Relaxed structures: amorphous Sn78Hf22 oxide

A learned potential made each cell by melting and quenching, and DFT then relaxed it at 0 K.

A cell of the glass, with its volume free (Hf8O68Sn26), relaxed in r2SCAN+rVV10:
102
Lattice="10.8744 0 0 0 10.8744 0 0 0 10.8744" pbc="T T T"
O 4.743 7.848 0.033
Sn 8.824 1.083 0.285
O 8.766 4.618 0.312
O 0.202 6.093 0.385
O 4.92 2.806 0.507
Sn 7.861 6.413 0.804
O 3.15 5.662 0.96
O 5.933 5.891 1.031
Hf 1.033 1.484 1.135
Sn 1.621 7.232 1.345
O 1.119 3.538 1.439
O 9.925 2.197 1.566
O 7.165 1.306 1.678
O 0.404 8.739 1.686
O 3.054 1.307 1.817
Sn 10.333 4.688 1.786
Sn 5.141 7.772 2.001
O 5.348 9.767 2.201
O 9.152 10.714 2.234
Sn 5.777 2.74 2.257
O 7.211 7.928 2.319
O 8.999 6.125 2.387
O 3.121 8.096 2.411
Sn 7.217 10.195 2.504
Sn 2.526 4.431 2.553
O 1.122 5.83 2.819
O 0.872 0.613 3.036
O 6.781 4.156 3.118
O 4.301 4.094 3.267
Sn 10.799 9.6 3.352
O 10.088 3.694 3.53
Hf 9.666 1.618 3.669
Sn 3.04 1.059 3.809
O 5.116 1.565 3.839
O 4.95 6.843 3.802
O 2.068 2.945 3.957
O 9.139 8.7 4.034
Sn 8.093 7.037 4.057
Sn 3.162 7.984 4.423
O 7.294 10.692 4.426
O 3.406 10.088 4.526
O 8.115 2.461 4.61
O 1.113 8.448 4.609
Sn 5.587 4.906 4.663
O 9.759 6.162 4.78
O 10.046 10.804 4.845
O 7.477 5.433 5.135
O 2.403 6.261 5.245
Hf 9.268 4.242 5.339
Hf 6.558 1.448 5.422
O 7.048 8.198 5.41
O 10.419 2.298 5.576
O 2.597 1.207 5.831
Sn 0.399 6.89 5.777
Sn 1.437 3.006 5.88
Hf 8.608 9.684 5.864
O 0.316 4.734 6.083
O 5.791 3.267 6.154
O 3.963 8.395 6.192
O 4.956 5.882 6.339
Hf 3.631 10.404 6.625
O 5.422 0.389 6.711
O 9.744 8.096 6.67
O 8.082 0.717 6.768
O 2.986 3.899 6.866
Hf 5.881 7.692 7.022
Sn 3.067 5.926 7.197
O 8.783 3.55 7.262
O 1.422 7.161 7.497
Sn 9.733 1.718 7.557
O 7.571 9.235 7.705
O 0.833 2.425 7.798
O 7.242 6.608 7.867
O 10.392 10.763 7.876
Sn 5.503 3.228 8.183
O 5.06 9.283 8.174
O 2.4 9.82 8.152
Sn 8.751 7.74 8.493
O 3.92 1.827 8.62
O 4.19 6.904 8.615
O 9.728 5.869 8.705
Hf 6.546 10.763 8.693
O 6.713 1.85 8.797
Sn 2.375 3.212 8.785
O 1.815 5.104 8.919
O 4.124 4.293 9.195
Sn 8.551 4.259 9.157
O 6.604 4.537 9.317
Sn 0.643 6.617 9.345
Sn 0.719 10.114 9.319
O 10.517 8.409 9.376
O 9.314 2.391 9.559
Sn 3.683 9.029 9.678
O 7.9 10.6 10.149
O 5.062 10.612 10.211
O 2.073 7.81 10.282
O 7.952 7.758 10.335
O 2.111 2.21 10.447
Sn 4.623 5.823 10.356
O 2.412 10.471 10.613
Sn 3.883 1.218 10.723
O 10.743 0.361 10.77

A cell of the glass, with its volume free (Hf7O66Sn26), relaxed in r2SCAN+rVV10:
99
Lattice="10.9529 0 0 0 10.9529 0 0 0 10.9529" pbc="T T T"
O 6.104 0.858 0.449
O 5.33 3.563 0.386
O 10.483 9.623 0.575
O 10.636 4.941 0.739
O 9.186 7.27 1.109
O 2.685 5.867 1.178
O 3.591 1.278 1.296
O 2.326 8.819 1.299
O 4.975 9.568 1.349
Sn 7.623 2.065 1.429
O 5.377 6.318 1.404
Sn 8.606 9.252 1.353
Sn 7.422 6.253 1.495
Sn 4.232 4.62 1.655
O 8.455 0.254 1.831
O 2.251 3.52 1.999
Sn 1.013 5.11 2.17
O 7.658 4.472 2.295
O 7.192 8.066 2.313
Sn 0.731 9.218 2.323
Sn 5.209 0.415 2.358
O 0.712 0.435 2.599
Sn 2.263 1.704 2.827
O 9.292 2.401 2.761
O 0.518 6.961 2.835
O 6.333 1.943 2.897
Sn 5.251 8.223 2.858
O 9.732 9.388 3.069
O 4.619 3.997 3.434
Sn 9.695 0.504 3.471
O 6.087 10.006 3.641
Sn 9.004 4.134 3.709
O 3.695 0.627 3.771
O 0.061 4.233 3.787
O 3.555 8.326 3.843
O 5.691 6.581 3.986
O 8.933 6.22 4.112
O 0.912 9.05 4.307
O 2.365 5.23 4.529
Sn 10.858 7.17 4.725
O 8.264 0.701 4.877
O 2.1 2.269 4.856
Sn 4.333 5.178 5.011
Sn 7.249 6.515 5.245
O 10.723 0.437 5.288
O 8.368 3.777 5.538
Hf 6.691 10.494 5.528
Sn 1.194 3.947 5.596
Sn 3.744 1.174 5.747
O 5.787 1.452 5.782
O 6.192 4.911 5.823
O 6.994 8.406 5.78
Sn 3.469 8.59 5.793
O 4.745 10.206 6.037
O 10.918 5.647 6.134
O 1.624 7.558 6.089
O 9.881 8.352 6.071
Hf 0.469 9.679 6.228
O 4.253 3.474 6.318
O 2.346 10.429 6.261
O 4.332 6.774 6.373
Sn 9.4 1.035 6.717
O 10.617 3 6.706
Hf 6.509 3.079 6.763
O 8.301 6.42 6.964
O 8.027 10.305 7.148
Sn 9.389 4.618 7.167
O 2.014 4.677 7.362
O 7.954 1.951 7.517
Sn 8.169 8.367 7.574
O 3.148 1.502 7.671
Hf 1.13 6.623 7.913
O 3.657 8.739 7.869
O 10.615 10.823 7.881
O 7.694 4.28 8.131
O 1.065 8.769 8.057
Sn 3.565 3.69 8.221
Sn 4.693 7.08 8.4
Hf 2.832 10.511 8.366
O 6.362 8.242 8.61
O 5.533 2.694 8.715
O 10.457 5.502 8.683
O 5.055 5.157 8.796
O 2.76 6.457 9.067
O 9.467 8.124 9.106
O 4.504 10.86 9.516
Sn 10.925 9.528 9.578
Hf 6.743 4.141 9.822
O 1.679 10.524 9.915
O 3.013 3.061 9.982
O 0.686 7.397 10.167
O 4.452 7.921 10.311
Sn 9.87 6.321 10.439
Sn 5.726 9.517 10.366
Hf 4.481 1.791 10.452
O 7.782 5.789 10.492
O 7.63 9.455 10.616
O 8.011 2.919 10.703
Sn 2.59 7.444 10.887

A cell of the glass, with its volume free (Hf8O68Sn26), relaxed in r2SCAN+rVV10:
102
Lattice="10.8398 0 0 0 10.8398 0 0 0 10.8398" pbc="T T T"
O 7.38 7.242 0.112
Sn 8.651 1.485 0.241
Sn 5.439 7.674 0.41
O 2.317 8.443 0.363
O 8.54 3.452 0.599
O 6.413 9.483 0.568
O 8.887 10.342 0.801
O 2.354 1.454 0.946
Sn 0.202 6.958 0.931
Sn 5.429 0.318 1.08
Sn 2.682 5.119 1.129
O 0.909 3.857 1.152
O 9.524 5.641 1.237
O 6.306 5.032 1.286
O 3.844 10.021 1.313
O 7.099 1.321 1.637
Sn 10.714 10.467 1.774
O 9.775 1.619 1.991
O 4.418 7.485 2.031
O 4.673 1.947 2.121
O 0.215 8.515 2.101
Hf 9.979 3.777 2.152
O 1.815 6.54 2.305
Sn 5.887 3.503 2.473
O 4.03 4.657 2.624
Hf 2.607 8.651 2.572
O 1.615 10.531 2.76
Sn 2.814 1.322 3.014
O 7.854 3.449 3.093
Sn 8.179 0.913 3.451
O 1.271 2.52 3.563
O 9.774 10.501 3.58
Sn 4.856 6.268 3.667
O 6.625 7.068 3.741
O 6.99 10.108 3.714
O 10.372 4.732 3.815
O 3.929 10.587 3.772
O 3.757 7.895 4.195
O 5.74 4.191 4.523
O 1.425 8.609 4.499
O 6.684 1.663 4.638
O 9.427 7.871 4.592
O 9.315 2.204 4.731
O 3.905 2.051 4.753
Hf 7.383 8.487 4.847
Sn 10.606 9.597 5.121
Hf 5.119 0.317 5.24
Sn 7.651 3.409 5.159
Hf 10.012 6.062 5.202
Sn 0.404 2.552 5.341
O 3.805 5.673 5.385
O 8.171 5.333 5.468
Sn 2.58 7.437 5.684
O 0.92 0.619 5.78
Sn 4.017 3.717 5.757
O 1.123 6.11 5.84
O 5.808 9.343 5.889
O 8.716 9.849 6.022
O 2.079 3.442 6.336
O 10.435 4.097 6.561
O 6.628 7.142 6.654
O 3.83 0.097 6.832
O 0.59 9.204 6.916
O 6.404 0.84 7.119
O 7.616 3.541 7.207
O 9.382 6.836 7.205
O 9.615 1.477 7.317
O 3.542 7.969 7.295
Sn 1.968 10.805 7.425
Sn 1.403 4.974 7.53
Sn 7.672 5.641 7.492
O 4.72 3.27 7.63
Sn 5.475 8.459 7.646
Sn 8.229 0.06 7.657
O 1.11 6.908 8.248
Sn 9.619 3.161 8.313
O 3.212 5.535 8.257
Sn 10.422 8.144 8.312
O 7.078 9.283 8.566
Sn 5.705 1.741 8.737
O 0.681 3.799 8.908
O 2.157 9.411 8.892
O 9.475 9.825 8.876
O 2.103 1.199 9.026
O 8.863 4.872 9.05
O 6.352 5.707 9.059
Sn 4.628 4.579 9.341
O 7.589 1.069 9.438
Hf 2.732 7.422 9.416
O 4.672 8.304 9.492
O 4.676 0.611 10.046
O 10.221 2.059 9.984
O 5.973 3.24 10.032
O 9.867 7.729 10.231
Sn 8.165 9.023 10.336
Sn 1.399 2.588 10.399
O 3.153 3.724 10.519
O 1.498 6.057 10.55
Hf 2.547 10.505 10.592
O 4.123 6.133 10.668
Hf 7.811 5.198 10.823
O 0.607 10.638 10.835
